Relaxed structures from a DFT study of interstitial C at the asymmetric 48.9° grain boundary (1 -4 0)/(-10 -2 7) (Σ51) in bcc Mo

They can include metastable forms and reference structures, such as a clean host or a free molecule. Learned potentials proposed many of the starting structures, and made any amorphous part.

The boundary with its guests taken out again (Mo255), relaxed in r2SCAN:
255
Lattice="9.4523 0 -0.0067 0 12.991 -0.0002 -4.124 -1.8946 32.987" pbc="T T T"
Mo 0.786 4.011 0.195
Mo 3.939 4.013 0.182
Mo 7.09 4.013 0.19
Mo 2.361 12.036 0.575
Mo 5.512 12.034 0.578
Mo 8.663 12.036 0.569
Mo 0.789 7.071 0.942
Mo 3.941 7.07 0.952
Mo 7.092 7.064 0.97
Mo 2.362 2.103 1.332
Mo 5.514 2.1 1.344
Mo 8.663 2.097 1.352
Mo 0.784 10.128 1.704
Mo 3.933 10.128 1.708
Mo 7.083 10.121 1.728
Mo 2.367 5.165 2.079
Mo 5.519 5.157 2.112
Mo 8.666 5.154 2.124
Mo 0.779 0.187 2.494
Mo 3.935 0.186 2.484
Mo 7.086 0.19 2.488
Mo 2.367 8.222 2.868
Mo 5.518 8.207 2.889
Mo 8.666 8.215 2.861
Mo 3.941 3.252 3.23
Mo 7.091 3.253 3.247
Mo 0.78 3.245 3.254
Mo 2.354 11.282 3.643
Mo 5.503 11.272 3.642
Mo 8.655 11.282 3.612
Mo 0.783 6.315 3.984
Mo 3.958 6.305 4.009
Mo 7.095 6.297 4.061
Mo 2.341 1.34 4.376
Mo 5.513 1.332 4.382
Mo 8.661 1.318 4.424
Mo 0.786 9.381 4.716
Mo 3.927 9.376 4.749
Mo 7.063 9.35 4.773
Mo 2.374 4.412 5.051
Mo 5.525 4.419 5.172
Mo 8.653 4.404 5.202
Mo 7.063 12.436 5.548
Mo 0.777 12.434 5.567
Mo 3.939 12.418 5.552
Mo 2.413 7.457 5.884
Mo 8.652 7.457 5.912
Mo 5.561 7.407 5.999
Mo 3.975 2.46 6.209
Mo 7.082 2.462 6.224
Mo 0.684 2.482 6.327
Mo 8.592 10.51 6.54
Mo 5.381 10.487 6.685
Mo 2.32 10.64 6.776
Mo 0.854 5.644 6.953
Mo 3.979 5.608 7.101
Mo 7.177 5.516 7.27
Mo 2.485 0.628 7.389
Mo 5.501 0.634 7.528
Mo -0.72 0.454 7.611
Mo 0.874 8.623 7.606
Mo 3.928 8.577 7.73
Mo 2.409 3.618 7.816
Mo 7.032 8.617 7.879
Mo 5.399 3.589 8.116
Mo 6.783 11.565 8.426
Mo 7.862 2.716 8.707
Mo -0.531 7.151 8.984
Mo -0.389 10.454 9.081
Mo 0.275 4.656 9.239
Mo 0.963 2.046 9.353
Mo 1.539 12.384 9.393
Mo 2.573 7.039 9.451
Mo 2.185 9.798 9.615
Mo 3.71 1.748 9.723
Mo 4.174 12.131 9.717
Mo 3.211 4.492 9.946
Mo 5.304 6.751 9.927
Mo 4.862 9.445 9.986
Mo 6.319 1.319 10.357
Mo 5.84 4.072 10.518
Mo 7.4 9.026 10.729
Mo 6.902 11.695 10.851
Mo 7.787 6.229 10.975
Mo -0.534 0.918 11.134
Mo -1.055 3.585 11.138
Mo 0.536 8.571 11.367
Mo 0.078 11.297 11.413
Mo 1.039 5.943 11.516
Mo 1.603 3.236 11.703
Mo 2.16 0.586 11.765
Mo 2.712 10.908 11.893
Mo 3.207 8.198 11.958
Mo 3.702 5.606 12.15
Mo 4.742 0.221 12.342
Mo 4.24 2.846 12.293
Mo 5.269 10.511 12.508
Mo 5.783 7.854 12.593
Mo 6.305 5.18 12.839
Mo 6.835 2.46 12.95
Mo 7.37 -0.164 13.097
Mo -1.537 10.098 13.219
Mo -1.03 7.464 13.3
Mo -0.499 4.767 13.471
Mo 0.036 2.086 13.582
Mo 0.568 -0.568 13.716
Mo 1.102 9.722 13.814
Mo 1.597 7.074 13.928
Mo 2.129 4.402 14.071
Mo 2.659 1.72 14.202
Mo 3.189 12.04 14.31
Mo 3.703 9.363 14.428
Mo 4.22 6.706 14.567
Mo 4.744 4.024 14.707
Mo 5.268 1.342 14.841
Mo 5.797 11.663 14.946
Mo 6.317 8.986 15.071
Mo 6.85 6.32 15.208
Mo 7.378 3.631 15.36
Mo -1.543 0.961 15.491
Mo -1.018 11.271 15.602
Mo -0.491 8.599 15.734
Mo 0.03 5.931 15.854
Mo 0.555 3.255 16.003
Mo 1.087 0.58 16.121
Mo 1.604 10.897 16.24
Mo 2.13 8.221 16.361
Mo 2.652 5.548 16.492
Mo 3.175 2.875 16.623
Mo 3.701 0.199 16.744
Mo 4.218 10.516 16.863
Mo 4.75 7.841 16.981
Mo 5.275 5.165 17.131
Mo 5.796 2.497 17.25
Mo 6.323 -0.175 17.382
Mo 6.847 10.135 17.493
Mo -2.073 7.465 17.624
Mo -1.545 4.776 17.776
Mo -1.012 2.11 17.914
Mo -0.492 -0.567 18.038
Mo 0.037 9.754 18.143
Mo 0.561 7.072 18.278
Mo 1.085 4.39 18.417
Mo 1.602 1.733 18.556
Mo 2.116 -0.944 18.674
Mo 2.646 9.376 18.782
Mo 3.176 6.694 18.913
Mo 3.708 4.022 19.056
Mo 4.203 1.374 19.17
Mo 4.737 11.664 19.268
Mo 5.269 9.01 19.402
Mo 5.804 6.329 19.513
Mo 6.335 3.632 19.684
Mo 6.842 0.998 19.766
Mo -2.065 11.26 19.887
Mo -1.53 8.636 20.034
Mo -1 5.916 20.145
Mo -0.478 3.242 20.391
Mo 0.036 0.585 20.476
Mo 0.563 10.875 20.642
Mo 1.065 8.25 20.692
Mo 1.603 5.49 20.834
Mo 2.098 2.898 21.026
Mo 2.593 0.188 21.091
Mo 3.145 10.51 21.219
Mo 3.702 7.86 21.281
Mo 4.266 5.153 21.468
Mo 5.227 -0.201 21.571
Mo 4.769 2.525 21.617
Mo 6.36 7.511 21.847
Mo 5.839 10.178 21.85
Mo -2.482 4.867 22.01
Mo -1.597 -0.599 22.133
Mo -2.095 2.07 22.256
Mo -0.535 7.024 22.466
Mo -1.014 9.777 22.627
Mo 0.443 1.651 22.998
Mo 2.094 6.604 23.038
Mo 0.001 4.345 23.057
Mo 1.131 -1.035 23.267
Mo 1.595 9.347 23.261
Mo 3.12 1.298 23.369
Mo 2.732 4.057 23.533
Mo 3.766 -1.288 23.591
Mo 4.342 9.05 23.631
Mo 5.03 6.44 23.745
Mo 5.694 0.642 23.903
Mo 5.836 3.945 24
Mo -2.557 8.38 24.277
Mo -1.478 -0.469 24.558
Mo -0.094 7.507 24.868
Mo -1.727 2.479 25.105
Mo 2.896 7.478 25.168
Mo 1.377 2.519 25.254
Mo 4.431 2.473 25.379
Mo 6.025 10.642 25.373
Mo -0.197 10.462 25.456
Mo 2.82 10.468 25.595
Mo -1.872 5.58 25.714
Mo 1.326 5.488 25.883
Mo 4.451 5.452 26.031
Mo 2.985 0.456 26.208
Mo -0.077 0.609 26.299
Mo -3.287 0.586 26.444
Mo 4.621 8.614 26.657
Mo -1.777 8.634 26.76
Mo 1.329 8.636 26.775
Mo -0.256 3.689 26.985
Mo -3.347 3.639 27.072
Mo 2.892 3.639 27.1
Mo -1.758 -1.34 27.436
Mo 1.366 -1.322 27.432
Mo 4.528 -1.338 27.417
Mo -3.348 6.692 27.783
Mo -0.22 6.677 27.812
Mo 2.931 6.684 27.933
Mo -1.758 1.746 28.211
Mo 1.378 1.72 28.235
Mo 4.519 1.714 28.268
Mo -3.356 9.778 28.56
Mo -0.209 9.764 28.602
Mo 2.964 9.756 28.608
Mo -1.79 4.799 28.923
Mo 1.347 4.791 28.975
Mo 4.522 4.781 29
Mo -0.198 -0.176 29.342
Mo 2.951 -0.186 29.341
Mo -3.35 -0.186 29.372
Mo -1.786 7.843 29.737
Mo 4.525 7.851 29.73
Mo 1.364 7.844 29.754
Mo -3.361 2.881 30.124
Mo -0.213 2.889 30.095
Mo 2.938 2.874 30.116
Mo -1.781 10.906 30.496
Mo 1.37 10.91 30.5
Mo 4.526 10.909 30.49
Mo -3.361 5.942 30.86
Mo -0.214 5.939 30.872
Mo 2.938 5.931 30.905
Mo -1.778 0.975 31.256
Mo 1.372 0.968 31.276
Mo 4.521 0.968 31.28
Mo -3.358 8.999 31.632
Mo -0.209 8.996 31.64
Mo 2.943 8.993 31.652
Mo -1.787 4.032 32.014
Mo 1.364 4.026 32.033
Mo 4.516 4.025 32.042
Mo -3.358 -0.94 32.415
Mo -0.207 -0.938 32.406
Mo 2.944 -0.94 32.409
Mo -1.785 7.083 32.794
Mo 1.366 7.083 32.802
Mo 4.519 7.085 32.789
